Relaxed crystal structures

HgCd5O6 (C2/m), relaxed in HSE06:
{"group": "C2/m", "cell": {"a": 5.804, "b": 10.023, "c": 5.802, "beta": 109.76}, "sites": [["Hg", "2a", 0, 0, 0], ["Cd", "2d", 0, 0.5, 0.5], ["Cd", "4g", 0, 0.3333, 0], ["Cd", "4h", 0, 0.1657, 0.5], ["O", "4i", 0.257, 0, 0.7425], ["O", "8j", 0.2469, 0.3298, 0.7482]]}

HgCd3As2I3 (Pa-3), relaxed in HSE06:
{"group": "Pa-3", "cell": {"a": 13.179}, "sites": [["Cd", "24d", 0.0343, -0.0051, 0.2546], ["Hg", "8c", 0.2145, 0.2145, 0.2145], ["As", "8c", 0.1036, 0.1036, 0.1036], ["As", "8c", 0.4468, 0.4468, 0.4468], ["I", "24d", 0.1852, 0.436, 0.2647]]}

HgCd3As2I3 (Pbca), relaxed in HSE06:
{"group": "Pbca", "cell": {"a": 13.371, "b": 13.478, "c": 12.955}, "sites": [["Hg", "8c", 0.0611, 0.0251, 0.268], ["Cd", "8c", 0.252, 0.0349, -0.0074], ["Cd", "8c", -0.0058, 0.2569, 0.0469], ["Cd", "8c", 0.2362, 0.2304, 0.2147], ["As", "8c", 0.1169, 0.1189, 0.1086], ["As", "8c", 0.4453, 0.4479, 0.4477], ["I", "8c", 0.1872, 0.4324, 0.2643], ["I", "8c", 0.2732, 0.1809, 0.4365], ["I", "8c", 0.4463, 0.2592, 0.1803]]}

HgCd3GeTe6 (Cc), relaxed in HSE06:
{"group": "Cc", "cell": {"a": 13.89, "b": 8.148, "c": 13.916, "beta": 109.34}, "sites": [["Hg", "4a", 0.187, 0.2849, 0.167], ["Cd", "4a", 1.0064, 0.3996, 0.8159], ["Cd", "4a", 0.8266, 0.4335, 0.0101], ["Cd", "4a", 0.985, 0.8951, 0.0045], ["Ge", "4a", 0.2565, 0.2341, 0.7516], ["Te", "4a", 0.0018, 0.2466, 0.0013], ["Te", "4a", 0.377, 0.2279, 0.1253], ["Te", "4a", 0.4503, 0.2447, 0.8075], ["Te", "4a", 0.1812, 0.2693, 0.5595], ["Te", "4a", 0.2101, 0.4932, 0.8319], ["Te", "4a", 0.1801, 0.9859, 0.8098]]}

HgCd3SnTe6 (Cc), relaxed in HSE06:
{"group": "Cc", "cell": {"a": 14.064, "b": 8.315, "c": 14.106, "beta": 108.61}, "sites": [["Hg", "4a", 0.172, 0.2831, 0.17], ["Cd", "4a", -0.0091, 0.3993, 0.8231], ["Cd", "4a", 0.8166, 0.4293, 0.0172], ["Cd", "4a", 0.9741, 0.8921, 1.0142], ["Sn", "4a", 0.2427, 0.2329, 0.7602], ["Te", "4a", -0.0106, 0.241, 0.0075], ["Te", "4a", 0.3637, 0.2203, 0.1319], ["Te", "4a", 0.4445, 0.2405, 0.8218], ["Te", "4a", 0.1671, 0.268, 0.5604], ["Te", "4a", 0.1898, 0.5065, 0.836], ["Te", "4a", 0.1682, 0.9707, 0.8219]]}

Cs2Hg2Cd4Te7 (P42nm), relaxed in HSE06:
{"group": "P4_2nm", "cell": {"a": 15.679, "c": 4.653}, "sites": [["Cs", "4c", 0.3313, 0.3313, 0], ["Hg", "4c", 0.1001, 0.1001, 0.0697], ["Cd", "8d", 0.3418, 0.0728, 0.5014], ["Te", "2a", 0, 0, -0.2528], ["Te", "4c", 0.1813, 0.1813, 0.4984], ["Te", "8d", 0.3084, -0.0249, 0.0025]]}

Rb2Hg2Cd4Te7 (P42nm), relaxed in HSE06:
{"group": "P4_2nm", "cell": {"a": 15.579, "c": 4.61}, "sites": [["Rb", "4c", 0.3321, 0.3321, 0], ["Hg", "4c", 0.0997, 0.0997, 0.0304], ["Cd", "8d", 0.3389, 0.0695, 0.4953], ["Te", "2a", 0, 0, 0.6978], ["Te", "4c", 0.1824, 0.1824, 0.4575], ["Te", "8d", 0.3065, 0.9689, -0.0029]]}

K2Hg2Cd4Te7 (P42nm), relaxed in HSE06:
{"group": "P4_2nm", "cell": {"a": 15.486, "c": 4.567}, "sites": [["K", "4c", 0.334, 0.334, 0], ["Hg", "4c", 0.0997, 0.0997, -0.0178], ["Cd", "8d", 0.3359, 0.0669, 0.488], ["Te", "2a", 0, 0, 0.6419], ["Te", "4c", 0.1838, 0.1838, 0.4081], ["Te", "8d", 0.3049, 0.9636, 0.99]]}

CsKHg2Cd4Te7 (Cmm2), relaxed in HSE06:
{"group": "Cmm2", "cell": {"a": 22.229, "b": 21.882, "c": 4.614}, "sites": [["Cs", "4e", 0, 0.1691, 0.5], ["K", "4d", 0.3362, 0, 0.0446], ["Hg", "4d", 0.1003, 0, 0.063], ["Hg", "4e", 0, 0.4003, 0.5559], ["Cd", "8f", 0.2078, 0.1349, 0.514], ["Cd", "8f", 0.1345, 0.2988, 1.0227], ["Te", "2a", 0, 0, 0.7406], ["Te", "2b", 0, 0.5, 0.2195], ["Te", "4d", 0.1821, 0, 0.4901], ["Te", "4e", 0, 0.3177, 0.9863], ["Te", "8f", 0.1436, 0.1713, 1.0157], ["Te", "8f", 0.1662, 0.3673, 0.5243]]}

CsRbHg2Cd4Te7 (Cmm2), relaxed in r2SCAN:
{"group": "Cmm2", "cell": {"a": 22.186, "b": 21.963, "c": 4.615}, "sites": [["Cs", "4e", 0, 0.168, 0.5], ["Rb", "4d", 0.3319, 0, 0.0241], ["Hg", "4d", 0.1009, 0, 0.0889], ["Hg", "4e", 0, 0.4001, 0.5682], ["Cd", "8f", 0.2088, 0.1349, 0.5139], ["Cd", "8f", 0.134, 0.2955, 0.0179], ["Te", "2a", 0, 0, 0.7672], ["Te", "2b", 0, 0.5, 0.2328], ["Te", "4d", 0.1832, 0, 0.5174], ["Te", "4e", 0, 0.3167, 0.9966], ["Te", "8f", 0.1434, 0.1685, 0.0149], ["Te", "8f", 0.1652, 0.3634, 0.519]]}

Cs2HgCd3Te5 (P-1), relaxed in r2SCAN:
{"group": "P-1", "cell": {"a": 10.506, "b": 10.696, "c": 11.017, "alpha": 59.26, "beta": 61.18, "gamma": 87.83}, "sites": [["Cs", "2i", 0.4052, 0.1952, -0.0148], ["Cs", "2i", 0.8064, 0.3999, 0.0074], ["Hg", "2i", 1.0666, 0.8203, 0.4932], ["Cd", "2i", 0.6783, 0.9622, 0.4812], ["Cd", "2i", 0.5249, 0.6672, 0.4943], ["Cd", "2i", 0.8329, 0.5489, 0.5023], ["Te", "2i", 0.3648, 0.3563, 0.2934], ["Te", "2i", 0.9809, 0.1451, 0.2685], ["Te", "2i", 0.5487, 0.9755, 0.2919], ["Te", "2i", 0.7456, 0.5674, 0.2902], ["Te", "2i", 0.1454, 0.7414, 0.2782]]}

K2HgCd3Te5 (P-1), relaxed in r2SCAN:
{"group": "P-1", "cell": {"a": 9.786, "b": 11.109, "c": 11.756, "alpha": 51.05, "beta": 60.59, "gamma": 84.15}, "sites": [["K", "2i", 0.4043, 0.196, 0.9911], ["K", "2i", 0.8126, 0.397, -0.0084], ["Hg", "2i", 0.0811, 0.8103, 0.501], ["Cd", "2i", 0.6845, 0.9587, 0.4774], ["Cd", "2i", 0.5084, 0.6661, 0.4977], ["Cd", "2i", 0.8325, 0.5579, 0.4965], ["Te", "2i", 0.3779, 0.3856, 0.2808], ["Te", "2i", 0.9989, 0.1869, 0.2493], ["Te", "2i", 0.5459, 0.9997, 0.2863], ["Te", "2i", 0.7606, 0.6103, 0.268], ["Te", "2i", 0.1646, 0.7741, 0.2725]]}

Na2HgCd3Te5 (P-1), relaxed in r2SCAN:
{"group": "P-1", "cell": {"a": 9.438, "b": 11.171, "c": 11.973, "alpha": 46.7, "beta": 60.66, "gamma": 83.76}, "sites": [["Na", "2i", 0.4036, 0.203, 0.9996], ["Na", "2i", 0.8673, 0.3846, 0.9744], ["Hg", "2i", 0.0786, 0.8068, 0.5021], ["Cd", "2i", 0.6908, 0.9638, 0.4738], ["Cd", "2i", 0.5068, 0.6726, 0.4943], ["Cd", "2i", 0.8448, 0.5758, 0.4726], ["Te", "2i", 0.3686, 0.4013, 0.2804], ["Te", "2i", 0.0251, 0.2186, 0.2277], ["Te", "2i", 0.5537, 0.0304, 0.2663], ["Te", "2i", 0.7666, 0.6452, 0.2391], ["Te", "2i", 0.1962, 0.7959, 0.2551]]}

RbHgCd2Te3 (P42/mnm), relaxed in r2SCAN:
{"group": "P4_2/mnm", "cell": {"a": 14.98, "c": 4.643}, "sites": [["Rb", "4f", 0.2071, 0.2071, 0], ["Hg", "4f", 0.4366, 0.4366, 0], ["Cd", "8i", 0.0609, 0.6741, 0], ["Te", "4g", 0.1476, 0.8524, 0], ["Te", "8i", 0.1965, 0.5452, 0]]}

K2Hg2Cd4TeSe6 (P42nm), relaxed in HSE06:
{"group": "P4_2nm", "cell": {"a": 14.611, "c": 4.3}, "sites": [["K", "4c", 0.3267, 0.3267, 0], ["Hg", "4c", 0.105, 0.105, 0.0358], ["Cd", "8d", 0.3388, 0.068, 0.5032], ["Te", "2a", 0, 0, 0.6768], ["Se", "4c", 0.1895, 0.1895, 0.4546], ["Se", "8d", 0.3061, 0.967, 1.0043]]}

HgCd3GeTe6 (C2), relaxed in HSE06:
{"group": "C2", "cell": {"a": 6.533, "b": 18.12, "c": 6.555, "beta": 90.02}, "sites": [["Ge", "2a", 0, 0, 0], ["Hg", "2b", 0, 0.1563, 0.5], ["Cd", "2a", 0, 0.6612, 0], ["Cd", "2a", 0, 0.3386, 0], ["Cd", "2b", 0, 0.8424, 0.5], ["Te", "4c", 0.2495, 0.0672, 0.2465], ["Te", "4c", 0.2497, 0.2499, 0.7434], ["Te", "4c", 0.249, 0.9324, 0.7543]]}

HgCd3GeTe6 (P21), relaxed in HSE06:
{"group": "P2_1", "cell": {"a": 9.194, "b": 7.367, "c": 11.685, "beta": 101.32}, "sites": [["Ge", "2a", 0.7252, 0, 0.8866], ["Hg", "2a", 0.0621, 0.0022, 0.2091], ["Cd", "2a", 0.5401, 0.0014, 0.1964], ["Cd", "2a", 0.8811, 0.0008, 0.5597], ["Cd", "2a", 0.3982, -0.0024, 0.5614], ["Te", "2a", 0.7348, 0.3518, 0.9183], ["Te", "2a", 0.2237, 0.3574, 0.9057], ["Te", "2a", 0.0533, 0.3901, 0.2034], ["Te", "2a", 0.5424, 0.3903, 0.1995], ["Te", "2a", 0.8884, 0.3842, 0.5538], ["Te", "2a", 0.3926, 0.3811, 0.5683]]}

HgCd3GeTe6 (P-421m), relaxed in HSE06:
{"group": "P-42_1m", "cell": {"a": 6.548, "c": 18.146}, "sites": [["Hg", "2a", 0, 0, 0], ["Ge", "2c", 0, 0.5, 0.1597], ["Cd", "4d", 0, 0, 0.3188], ["Cd", "2c", 0, 0.5, 0.4957], ["Te", "4e", 0.2456, 0.7456, 0.0911], ["Te", "4e", 0.2525, 0.7525, 0.7729], ["Te", "4e", 0.2555, 0.7555, 0.4095]]}
